Relaxed structures: Pm-3m TiTc(111) on I4/mmm Ba4As2O(001)

5 cells of TiTc(111) on 3 of Ba4As2O(001), with [1-21] along [1-10]; the film is strained by −0.2% and −4.0% in the plane and +2.9% along its normal. The learned potential PET-MAD placed the film on the substrate, for up to three pairs of terminations. DFT then relaxed up to 6 Å on each side of the interface, with the rest of the substrate held and the rest of the film rigid, and the same atoms of each slab alone.

The interface (18 As, 36 Ba, 9 O, 35 Tc and 35 Ti atoms), relaxed in r2SCAN+rVV10:
133
Lattice="5.1361 5.1361 0 -10.2722 5.1361 0 0 0 50.4" pbc="T T F"
Ba 0.001 0.014 6.942
Ba -5.135 5.15 6.942
Ba 0.001 5.15 6.942
As -2.571 2.566 7.675
As 2.565 2.566 7.675
As -2.571 7.702 7.675
O 0.003 0.004 9.506
O -5.133 5.14 9.506
O 0.003 5.14 9.506
Ba -5.139 2.574 9.922
Ba -0.003 2.574 9.922
Ba -7.707 5.139 9.918
Ba -2.571 5.139 9.918
Ba 2.565 5.139 9.918
Ba -5.139 7.71 9.922
As -2.568 2.568 12.412
As 2.568 2.568 12.412
As -2.568 7.704 12.412
Ba 0 0 13.091
Ba -5.136 5.136 13.091
Ba 0 5.136 13.091
Ba -2.568 2.568 15.672
Ba 2.568 2.568 15.672
Ba -2.568 7.704 15.672
As 0 0 16.351
As -5.136 5.136 16.351
As 0 5.136 16.351
Ba -5.136 2.568 18.692
O -2.568 2.568 18.692
Ba 0 2.568 18.692
O 2.568 2.568 18.692
Ba -7.704 5.136 18.692
Ba -2.568 5.136 18.692
Ba 2.568 5.136 18.692
Ba -5.136 7.704 18.692
O -2.568 7.704 18.692
As 0 0 21.033
As -5.136 5.136 21.033
As 0 5.136 21.033
Ba -2.568 2.568 21.712
Ba 2.568 2.568 21.712
Ba -2.568 7.704 21.712
Ba 0 0 24.293
Ba -5.136 5.136 24.293
Ba 0 5.136 24.293
As -2.568 2.568 24.972
As 2.568 2.568 24.972
As -2.568 7.704 24.972
O -5.129 5.122 26.965
O -0.021 5.147 26.968
O 0.055 0.064 27.063
Ba -2.588 5.06 27.178
Ba -0.074 7.688 27.167
Ba 0.094 2.633 27.34
Ba -7.654 5.193 27.319
Ba 2.595 5.214 27.341
Ba -5.098 7.733 27.333
As 2.903 2.944 29.759
As -2.932 7.683 29.837
As -2.629 2.224 29.863
Ba 0.177 0.179 30.021
Ba -4.801 4.921 30.045
Ba -0.263 5.511 30.05
Tc 2.328 4.866 31.626
Tc -5.467 7.52 31.64
Tc 1.825 1.889 31.748
Tc -2.042 3.959 31.68
Tc -1.23 8.296 31.68
Ti -3.732 2.431 32.479
Ti -2.768 6.609 32.476
Ti 0.258 3.618 32.718
Ti -6.718 5.458 32.714
Ti 4.477 4.544 32.784
Tc -4.397 4.839 33.447
Tc -0.36 5.94 33.449
Tc -1.355 1.808 33.485
Tc -3.394 8.975 33.485
Tc 2.76 2.823 33.637
Ti -6.13 3.124 34.415
Ti -2.077 4.207 34.414
Ti 2.048 5.302 34.43
Ti -5.037 7.25 34.435
Ti 1.047 1.106 34.488
Tc -3.741 2.484 35.312
Tc 0.379 3.531 35.337
Tc -6.798 5.571 35.343
Tc -2.706 6.587 35.313
Tc 4.474 4.533 35.362
Ti -1.338 1.828 36.275
Ti 2.783 2.84 36.328
Ti -4.413 4.876 36.267
Ti -0.319 5.911 36.272
Ti -3.367 8.99 36.274
Tc 1.077 1.127 37.179
Tc -6.114 3.182 37.179
Tc -2.005 4.209 37.179
Tc 2.104 5.236 37.179
Tc -5.087 7.29 37.179
Ti -3.717 2.497 38.096
Ti 0.392 3.524 38.096
Ti 4.501 4.551 38.096
Ti -6.799 5.578 38.096
Ti -2.69 6.606 38.096
Tc -1.311 1.821 39.004
Tc 2.798 2.849 39.004
Tc -4.393 4.903 39.004
Tc -0.284 5.93 39.004
Tc -3.365 9.012 39.004
Ti 1.09 1.145 39.893
Ti -6.101 3.199 39.893
Ti -1.992 4.226 39.893
Ti 2.117 5.253 39.893
Ti -5.073 7.308 39.893
Tc -3.696 2.521 40.845
Tc 0.413 3.548 40.845
Tc 4.522 4.575 40.845
Tc -6.778 5.603 40.845
Tc -2.669 6.63 40.845
Ti -1.293 1.842 41.726
Ti 2.816 2.869 41.726
Ti -4.374 4.924 41.726
Ti -0.266 5.951 41.726
Ti -3.347 9.033 41.726
Tc 1.116 1.166 42.588
Tc -6.074 3.221 42.588
Tc -1.966 4.248 42.588
Tc 2.143 5.275 42.588
Tc -5.047 7.33 42.588
Ti -3.665 2.547 43.405
Ti 0.444 3.574 43.405
Ti 4.553 4.601 43.405
Ti -6.746 5.628 43.405
Ti -2.637 6.656 43.405

The strained slab of Pm-3m TiTc(111) alone (35 Tc and 35 Ti atoms), relaxed in r2SCAN+rVV10:
70
Lattice="5.1361 5.1361 0 -10.2722 5.1361 0 0 0 25.6" pbc="T T F"
Tc -6.482 3.36 7.145
Tc -1.907 3.927 7.14
Tc 2.265 5.588 7.117
Tc -4.833 7.512 7.128
Tc 0.957 1.097 7.233
Ti -3.951 2.637 7.816
Ti 0.528 3.736 7.804
Ti 4.378 4.506 7.847
Ti -6.678 5.797 7.811
Ti -2.634 6.459 7.829
Tc -1.309 1.917 8.325
Tc -3.353 9.097 8.334
Tc 2.762 2.893 8.639
Tc -4.426 4.962 8.641
Tc -0.303 5.979 8.645
Ti 1.069 1.207 9.649
Ti -6.147 3.264 9.649
Ti -2.005 4.261 9.646
Ti 2.095 5.351 9.646
Ti -5.058 7.363 9.65
Tc -3.734 2.585 10.483
Tc 0.399 3.603 10.463
Tc 4.499 4.634 10.483
Tc -6.804 5.667 10.467
Tc -2.687 6.671 10.485
Ti -1.312 1.899 11.428
Ti 2.801 2.932 11.442
Ti -4.394 4.976 11.445
Ti -0.285 6.01 11.443
Ti -3.369 9.092 11.431
Tc 1.091 1.218 12.331
Tc -6.1 3.272 12.331
Tc -1.991 4.3 12.331
Tc 2.118 5.327 12.331
Tc -5.072 7.381 12.331
Ti -3.703 2.588 13.248
Ti 0.406 3.615 13.248
Ti 4.515 4.642 13.248
Ti -6.785 5.669 13.248
Ti -2.676 6.697 13.248
Tc -1.297 1.912 14.155
Tc 2.812 2.939 14.155
Tc -4.378 4.994 14.155
Tc -0.27 6.021 14.155
Tc -3.351 9.103 14.155
Ti 1.104 1.235 15.045
Ti -6.086 3.29 15.045
Ti -1.978 4.317 15.045
Ti 2.131 5.344 15.045
Ti -5.059 7.399 15.045
Tc -3.682 2.612 15.997
Tc 0.427 3.639 15.997
Tc 4.536 4.666 15.997
Tc -6.763 5.694 15.997
Tc -2.655 6.721 15.997
Ti -1.279 1.933 16.878
Ti 2.83 2.96 16.878
Ti -4.36 5.015 16.878
Ti -0.251 6.042 16.878
Ti -3.333 9.123 16.878
Tc 1.13 1.257 17.739
Tc -6.06 3.312 17.739
Tc -1.951 4.339 17.739
Tc 2.158 5.366 17.739
Tc -5.033 7.421 17.739
Ti -3.651 2.638 18.557
Ti 0.458 3.665 18.557
Ti 4.567 4.692 18.557
Ti -6.732 5.719 18.557
Ti -2.623 6.747 18.557

The interface (18 As, 36 Ba, 9 O, 35 Tc and 35 Ti atoms), relaxed in r2SCAN+rVV10:
133
Lattice="5.1361 5.1361 0 -10.2722 5.1361 0 0 0 50.4" pbc="T T F"
Ba 0.001 0.014 7.004
Ba -5.135 5.15 7.004
Ba 0.001 5.15 7.004
As -2.571 2.566 7.737
As 2.565 2.566 7.737
As -2.571 7.702 7.737
O 0.003 0.004 9.568
O -5.133 5.14 9.568
O 0.003 5.14 9.568
Ba -5.139 2.574 9.984
Ba -0.003 2.574 9.984
Ba -7.707 5.139 9.98
Ba -2.571 5.139 9.98
Ba 2.565 5.139 9.98
Ba -5.139 7.71 9.984
As -2.568 2.568 12.474
As 2.568 2.568 12.474
As -2.568 7.704 12.474
Ba 0 0 13.152
Ba -5.136 5.136 13.152
Ba 0 5.136 13.152
Ba -2.568 2.568 15.734
Ba 2.568 2.568 15.734
Ba -2.568 7.704 15.734
As 0 0 16.413
As -5.136 5.136 16.413
As 0 5.136 16.413
Ba -5.136 2.568 18.754
O -2.568 2.568 18.754
Ba 0 2.568 18.754
O 2.568 2.568 18.754
Ba -7.704 5.136 18.754
Ba -2.568 5.136 18.754
Ba 2.568 5.136 18.754
Ba -5.136 7.704 18.754
O -2.568 7.704 18.754
As 0 0 21.095
As -5.136 5.136 21.095
As 0 5.136 21.095
Ba -2.568 2.568 21.773
Ba 2.568 2.568 21.773
Ba -2.568 7.704 21.773
Ba 0 0 24.355
Ba -5.136 5.136 24.355
Ba 0 5.136 24.355
As -2.568 2.568 25.034
As 2.568 2.568 25.034
As -2.568 7.704 25.034
O 0.028 5.162 26.998
O -10.216 5.133 27.063
O -5.135 5.192 27.063
Ba -0.051 2.583 27.185
Ba -2.553 5.093 27.172
Ba 2.583 5.066 27.289
Ba -0.069 7.718 27.303
Ba -7.655 5.278 27.456
Ba -4.995 7.753 27.491
As -2.663 2.469 29.767
As 2.392 2.702 29.945
Ba 0.146 5.269 30.01
As -2.436 7.513 29.973
Ba -0.131 0.519 30.085
Ba -4.609 4.991 30.078
Ti -1.475 3.669 31.939
Ti 2.818 4.588 32.021
Ti -7.954 5.881 31.989
Ti -4.422 7.43 32.002
Ti -0.502 7.935 32.016
Tc -3.091 2.023 32.577
Tc 1.092 3.051 32.631
Tc -2.072 6.227 32.619
Tc -5.01 9.421 32.948
Tc -5.989 5.26 32.95
Ti -3.693 4.528 33.65
Ti 0.378 5.499 33.572
Ti -0.611 1.441 33.654
Ti -6.754 7.637 33.879
Ti -2.625 8.648 33.856
Tc -1.312 3.815 34.501
Tc -5.392 2.764 34.555
Tc 2.775 4.863 34.561
Tc -8.432 5.929 34.621
Tc -4.328 6.967 34.614
Ti -3.019 2.104 35.485
Ti 1.078 3.159 35.519
Ti -1.962 6.207 35.513
Ti -6.031 5.203 35.601
Ti -5.049 9.363 35.602
Tc -0.607 1.462 36.411
Tc -3.658 4.514 36.41
Tc 0.423 5.546 36.406
Tc -6.749 7.63 36.469
Tc -2.625 8.641 36.462
Ti -5.376 2.823 37.348
Ti -1.268 3.85 37.348
Ti 2.841 4.877 37.348
Ti -8.458 5.904 37.348
Ti -4.349 6.931 37.348
Tc -2.98 2.138 38.266
Tc 1.129 3.165 38.266
Tc -6.061 5.219 38.266
Tc -1.952 6.247 38.266
Tc -5.034 9.328 38.266
Ti -0.577 1.462 39.175
Ti -3.659 4.543 39.175
Ti 0.45 5.571 39.175
Ti -6.74 7.625 39.175
Ti -2.631 8.652 39.175
Tc -5.361 2.84 40.096
Tc -1.252 3.867 40.096
Tc 2.857 4.894 40.096
Tc -8.442 5.921 40.096
Tc -4.334 6.949 40.096
Ti -2.96 2.16 40.943
Ti 1.149 3.188 40.943
Ti -6.042 5.242 40.943
Ti -1.933 6.269 40.943
Ti -5.014 9.351 40.943
Tc -0.558 1.48 42.024
Tc -3.639 4.561 42.024
Tc 0.47 5.588 42.024
Tc -6.721 7.643 42.024
Tc -2.612 8.67 42.024
Ti -5.345 2.855 42.748
Ti -1.236 3.882 42.748
Ti 2.873 4.909 42.748
Ti -8.426 5.936 42.748
Ti -4.317 6.963 42.748
Tc -2.957 2.162 43.441
Tc 1.152 3.189 43.441
Tc -6.039 5.244 43.441
Tc -1.93 6.271 43.441
Tc -5.012 9.352 43.441

The strained slab of Pm-3m TiTc(111) alone (35 Tc and 35 Ti atoms), relaxed in r2SCAN+rVV10:
70
Lattice="5.1361 5.1361 0 -10.2722 5.1361 0 0 0 25.6" pbc="T T F"
Ti -5.396 2.812 7.101
Ti -1.287 3.84 7.101
Ti 2.822 4.867 7.101
Ti -8.478 5.894 7.101
Ti -4.369 6.921 7.101
Tc -2.994 2.132 7.883
Tc 1.114 3.159 7.883
Tc -6.076 5.213 7.883
Tc -1.967 6.24 7.883
Tc -5.049 9.322 7.883
Ti -0.594 1.452 8.766
Ti -3.676 4.534 8.766
Ti 0.433 5.561 8.766
Ti -6.758 7.615 8.766
Ti -2.649 8.642 8.766
Tc -5.384 2.827 9.646
Tc -1.275 3.854 9.646
Tc 2.834 4.882 9.646
Tc -8.465 5.909 9.646
Tc -4.357 6.936 9.646
Ti -2.986 2.141 10.587
Ti 1.122 3.168 10.587
Ti -6.068 5.222 10.587
Ti -1.959 6.249 10.587
Ti -5.041 9.331 10.587
Tc -0.581 1.459 11.48
Tc -3.662 4.541 11.48
Tc 0.447 5.568 11.48
Tc -6.744 7.622 11.48
Tc -2.635 8.649 11.48
Ti -5.373 2.838 12.41
Ti -1.264 3.866 12.41
Ti 2.845 4.893 12.41
Ti -8.455 5.92 12.41
Ti -4.346 6.947 12.41
Tc -2.976 2.154 13.327
Tc 1.132 3.181 13.327
Tc -6.058 5.235 13.327
Tc -1.949 6.263 13.327
Tc -5.031 9.344 13.327
Ti -0.574 1.478 14.236
Ti -3.656 4.559 14.236
Ti 0.453 5.586 14.236
Ti -6.737 7.641 14.236
Ti -2.628 8.668 14.236
Tc -5.358 2.856 15.157
Tc -1.249 3.883 15.157
Tc 2.86 4.91 15.157
Tc -8.439 5.937 15.157
Tc -4.33 6.964 15.157
Ti -2.957 2.176 16.005
Ti 1.152 3.203 16.005
Ti -6.039 5.258 16.005
Ti -1.93 6.285 16.005
Ti -5.011 9.367 16.005
Tc -0.554 1.496 17.086
Tc -3.636 4.577 17.086
Tc 0.473 5.604 17.086
Tc -6.718 7.659 17.086
Tc -2.609 8.686 17.086
Ti -5.341 2.87 17.81
Ti -1.233 3.898 17.81
Ti 2.876 4.925 17.81
Ti -8.423 5.952 17.81
Ti -4.314 6.979 17.81
Tc -2.954 2.178 18.502
Tc 1.155 3.205 18.502
Tc -6.036 5.259 18.502
Tc -1.927 6.287 18.502
Tc -5.008 9.368 18.502
